Relaxed structures: P-3m1 NiTe2(0001) on R-3c Ti2O3(0001)

7 cells of NiTe2(0001) on 4 of Ti2O3(0001), with [41-50] along [1-210]; the film is strained by +0.0% and +0.0% in the plane and +0.1% along its normal. The learned potential PET-MAD placed the film on the substrate, for up to three pairs of terminations. DFT then relaxed up to 6 Å on each side of the interface, with the rest of the substrate held and the rest of the film rigid, and the same atoms of each slab alone.

The strained slab of P-3m1 NiTe2(0001) alone (21 Ni and 42 Te atoms), relaxed in r2SCAN+rVV10:
63
Lattice="10.1801 0 0 -5.09 8.8162 0 0 0 26.88" pbc="T T F"
Te 8.036 0.413 6.842
Te 1.491 1.672 6.842
Te 5.127 2.932 6.842
Te -1.417 4.191 6.842
Te 2.219 5.45 6.842
Te 5.854 6.71 6.842
Te -0.69 7.97 6.842
Ni 0.038 0 8.159
Ni 3.673 1.26 8.159
Ni 7.309 2.519 8.159
Ni 0.765 3.779 8.159
Ni 4.401 5.038 8.159
Ni -2.144 6.298 8.159
Ni 1.492 7.557 8.159
Te 5.859 0.849 9.44
Te -0.686 2.108 9.44
Te 2.95 3.368 9.44
Te 6.586 4.627 9.44
Te 0.041 5.886 9.44
Te 3.677 7.146 9.44
Te -2.867 8.405 9.44
Te 8.006 0.419 12.138
Te 1.462 1.678 12.138
Te 5.097 2.937 12.138
Te -1.447 4.197 12.138
Te 2.189 5.456 12.138
Te 5.824 6.716 12.138
Te -0.72 7.975 12.138
Ni 3.643 1.258 13.442
Ni 7.279 2.518 13.442
Ni 0.734 3.777 13.442
Ni 4.37 5.037 13.442
Ni -2.174 6.296 13.442
Ni 1.462 7.555 13.442
Ni -5.083 8.815 13.442
Te 5.825 0.838 14.746
Te -0.72 2.098 14.746
Te 2.916 3.357 14.746
Te 6.552 4.617 14.746
Te 0.007 5.876 14.746
Te 3.643 7.136 14.746
Te -2.901 8.395 14.746
Te 8.012 0.415 17.479
Te 1.468 1.675 17.479
Te 5.103 2.934 17.479
Te -1.441 4.194 17.479
Te 2.195 5.453 17.479
Te 5.831 6.713 17.479
Te -0.714 7.972 17.479
Ni 3.65 1.255 18.76
Ni 7.286 2.515 18.76
Ni 0.742 3.774 18.76
Ni 4.378 5.034 18.76
Ni -2.167 6.293 18.76
Ni 1.469 7.553 18.76
Ni -5.075 8.812 18.76
Te 5.83 0.836 20.088
Te -0.714 2.095 20.088
Te 2.921 3.355 20.088
Te 6.557 4.614 20.088
Te 0.013 5.874 20.088
Te 3.649 7.133 20.088
Te -2.896 8.393 20.088
